Relaxed surfaces of RuTa2V3 (P-3m1)

Miller indices refer to the conventional cell with roughly a = 4.4 Å, c = 5.4 Å. A slab's termination, or an adsorbate's site, needn't be the most stable one. Unless it was free, the lattice is the bulk crystal's, which may come from another functional.

A (01-13) slab (14 Ru, 28 Ta and 42 V atoms), relaxed in r2SCAN+rVV10:
84
Lattice="8.7464 0 0 -2.1866 12.5348 0 0 0 26.0969" pbc="T T F"
V 0 0.826 7.76
Ta -0.002 3.574 7.83
Ta 4.373 3.702 7.867
V -0.012 6.351 8.036
V 4.379 6.358 8.038
Ru 0.021 8.993 8.55
Ru 4.349 9.014 8.55
V 0.06 11.651 8.634
V 4.312 11.666 8.636
Ta 2.226 1.803 8.689
Ta 6.519 1.802 8.694
V 2.197 4.521 9.077
V 6.547 4.516 9.084
Ta 2.183 7.209 9.292
Ta 6.561 7.218 9.295
V 6.557 9.914 9.536
V 2.189 9.883 9.559
Ru 2.187 12.482 9.815
Ru 6.559 12.529 9.889
V 0 2.633 10.101
V 4.371 2.623 10.094
Ta -0.001 5.309 10.329
Ta 4.372 5.316 10.334
V -0.001 7.974 10.669
V 4.375 7.989 10.673
Ta -0.011 10.66 10.95
Ta 4.383 10.667 10.954
V 2.174 0.804 11.122
V 6.573 0.814 11.137
Ru 2.189 3.417 11.418
Ru 6.556 3.42 11.419
V 2.188 6.086 11.749
V 6.558 6.092 11.749
Ta 2.187 8.77 11.988
Ta 6.56 8.77 11.982
V 2.189 11.424 12.259
V 6.558 11.413 12.323
Ta -0.002 1.533 12.526
Ta 4.374 1.52 12.509
V -0.002 4.224 12.732
V 4.377 4.213 12.731
Ru 0 6.866 13.048
Ru 4.373 6.866 13.048
V 0.002 9.508 13.365
V 4.37 9.519 13.366
Ta 0.002 12.199 13.571
Ta 4.373 12.212 13.588
V 2.189 2.319 13.774
V 6.558 2.308 13.838
Ta 2.187 4.962 14.115
Ta 6.56 4.962 14.109
V 2.188 7.64 14.348
V 6.559 7.646 14.348
Ru 2.19 10.312 14.678
Ru 6.558 10.315 14.679
V 0.013 0.393 14.975
V 4.36 0.383 14.96
Ta 0.011 3.072 15.147
Ta 4.363 3.065 15.142
V 4.372 5.743 15.424
V 0.001 5.758 15.428
Ta 0.001 8.423 15.767
Ta 4.374 8.416 15.763
V 0 11.099 15.995
V 4.375 11.109 16.003
Ru 2.187 1.203 16.208
Ru 6.56 1.25 16.282
V 6.557 3.849 16.538
V 2.19 3.818 16.56
Ta 2.185 6.514 16.802
Ta 6.564 6.523 16.805
V 2.199 9.215 17.013
V 6.55 9.211 17.02
Ta 2.227 11.93 17.403
Ta 6.52 11.929 17.408
V -0.06 2.081 17.463
V 4.434 2.066 17.461
Ru -0.021 4.739 17.547
Ru 4.397 4.718 17.547
V 0.012 7.381 18.061
V 4.368 7.374 18.059
Ta 4.373 10.03 18.23
V 2.187 0.371 18.337
Ta 0.002 10.158 18.267

A (12-31) slab (16 Ru, 32 Ta and 48 V atoms), relaxed in r2SCAN+rVV10:
96
Lattice="9.2413 0 0 -0.143 13.7327 0 0 0 25.9637" pbc="T T F"
Ta 6.096 0.018 7.634
Ta 2.952 13.458 7.697
Ru 0.039 0.167 7.81
V 1.519 2.003 8.272
V 4.531 2.013 8.255
V 7.654 2.003 8.264
V 7.458 8.827 8.306
V 1.56 9.146 8.252
V 4.548 8.826 8.371
Ta 6.023 10.994 8.73
Ta 9.061 10.98 8.705
Ta 6.127 4.097 8.759
Ta 9.155 4.119 8.767
Ru 3.037 4.016 8.994
Ru 2.943 10.922 8.967
V 1.51 6.022 9.459
V 4.543 6.046 9.455
V 7.596 6.136 9.491
V 1.345 13.03 9.583
V 4.501 13.057 9.613
V 7.545 13.081 9.565
Ta -0.077 8.231 10.101
Ta 2.972 8.151 10.155
Ru 6.065 8.198 10.17
Ta 3.033 1.34 10.259
Ru 6.11 1.39 10.289
Ta 9.204 1.454 10.325
V 7.594 10.286 10.841
V 4.579 3.399 10.928
V 1.481 3.474 10.947
V 7.642 3.475 10.933
V 4.483 10.222 10.872
V 1.418 10.309 10.869
Ta 6.074 5.448 11.566
Ta 3.019 5.483 11.602
Ru 9.166 5.465 11.581
Ta 6.012 12.3 11.588
Ru 9.083 12.344 11.604
Ta 2.942 12.351 11.641
V 7.634 7.465 12.245
V 1.504 0.697 12.337
V 4.615 0.694 12.339
V 7.646 0.661 12.339
V 1.436 7.522 12.26
V 4.544 7.53 12.284
Ta 9.111 9.548 12.918
Ru 2.967 9.566 12.933
Ta 6.076 9.56 12.916
Ru 3.027 2.742 13.03
Ta 9.159 2.748 13.047
Ta 6.124 2.76 13.046
V 1.379 11.614 13.624
V 4.49 11.611 13.627
V 7.59 11.646 13.625
V 1.45 4.777 13.68
V 4.558 4.785 13.704
V 7.601 4.843 13.719
Ta 2.909 13.69 14.323
Ta 9.224 0.008 14.376
Ta 2.975 6.824 14.362
Ru 6.069 6.842 14.383
Ta 9.161 6.86 14.398
Ru 6.009 13.697 14.36
V 4.513 8.834 15.017
V 7.594 8.833 15.031
V 1.415 8.908 15.036
V 4.576 1.999 15.095
V 7.641 2.022 15.123
V 1.511 2.086 15.092
Ta 6.032 10.854 15.639
Ru 9.125 10.918 15.674
Ta 2.961 10.967 15.705
Ru 9.17 4.109 15.793
Ta 3.022 4.156 15.809
Ta 6.071 4.076 15.863
V 1.35 12.983 16.351
V 4.506 13.01 16.381
V 7.548 12.959 16.399
V 7.639 6.172 16.473
V 1.451 6.261 16.509
V 4.484 6.286 16.505
Ru 3.051 1.386 16.997
Ru 2.957 8.292 16.969
Ta 9.212 1.313 17.234
Ta 6.081 8.189 17.197
Ta 9.108 8.211 17.205
Ta 6.174 1.327 17.259
V 1.446 3.481 17.593
V 4.434 3.161 17.711
V 7.777 3.481 17.658
V 1.463 10.295 17.708
V 4.475 10.305 17.692
V 7.582 10.305 17.7
Ru 5.955 12.14 18.153
Ta -0.102 12.29 18.329
Ta 2.899 12.583 18.267

A (20-23) slab (16 Ru, 32 Ta and 48 V atoms), relaxed in r2SCAN+rVV10:
96
Lattice="4.3732 0 0 0 31.0613 0 0 0 25.2281" pbc="T T F"
Ta 2.187 0.19 7.765
V 0 1.856 7.817
Ta 0 15.693 7.827
V 2.187 14.026 7.937
V 0 29.727 8.049
Ru 0 12.678 8.292
Ta 0 9.661 8.368
V 2.187 11.205 8.359
V 0 26.798 8.438
Ru 2.187 28.24 8.375
Ta 2.187 25.242 8.47
V 2.187 8.223 8.739
V 0 23.815 8.833
Ta 0 6.639 8.854
Ta 2.187 22.238 8.941
V 2.187 4.969 9.147
V 0 20.573 9.218
V 2.187 2.082 9.548
Ru 0 3.589 9.499
Ru 2.187 19.147 9.543
Ta 2.187 16.137 9.619
V 0 17.677 9.58
Ta 0 0.548 9.907
V 0 14.597 10.036
V 2.187 30.112 10.131
Ta 2.187 13.05 10.265
V 0 11.454 10.372
Ta 0 28.576 10.356
V 2.187 26.995 10.473
Ru 2.187 9.956 10.58
Ru 0 25.503 10.679
V 0 8.459 10.792
V 2.187 24.007 10.89
Ta 2.187 6.896 10.985
Ta 0 22.446 11.085
V 0 5.417 11.269
V 2.187 20.949 11.301
Ta 2.187 3.883 11.549
Ta 0 19.425 11.555
V 2.187 17.858 11.724
V 0 2.311 11.822
Ru 0 16.38 11.939
Ru 2.187 0.845 12.069
V 2.187 14.913 12.173
V 0 30.414 12.295
Ta 0 13.324 12.375
Ta 2.187 28.835 12.479
V 2.187 11.796 12.561
Ta 0 10.283 12.749
V 0 27.322 12.667
V 2.187 8.704 12.933
Ta 2.187 25.794 12.853
V 0 24.205 13.055
Ru 0 7.212 13.159
Ru 2.187 22.738 13.289
V 2.187 5.746 13.406
V 0 21.26 13.504
Ta 0 4.174 13.679
Ta 2.187 19.693 13.673
V 0 18.169 13.927
V 2.187 2.64 13.959
Ta 2.187 16.673 14.143
Ta 0 1.161 14.243
V 0 15.111 14.338
V 2.187 30.66 14.436
Ru 2.187 13.615 14.549
Ru 0 29.162 14.648
V 0 12.123 14.755
Ta 2.187 10.543 14.872
V 2.187 27.664 14.856
Ta 0 26.068 14.963
V 0 9.006 15.098
V 2.187 24.521 15.192
Ta 2.187 7.508 15.321
V 2.187 21.441 15.648
Ta 0 22.981 15.609
Ru 2.187 4.468 15.729
V 0 5.975 15.68
Ru 0 19.971 15.685
V 2.187 18.545 16.01
V 0 3.088 16.081
Ta 0 16.88 16.287
Ta 2.187 1.418 16.374
V 2.187 15.303 16.395
V 0 30.895 16.489
V 2.187 12.32 16.79
Ta 0 13.876 16.758
Ru 0 10.879 16.853
Ru 2.187 26.44 16.936
V 0 27.913 16.869
Ta 2.187 29.458 16.86
V 2.187 9.391 17.179
V 0 25.093 17.291
V 2.187 6.201 17.411
Ta 2.187 23.425 17.401
Ta 0 7.867 17.463
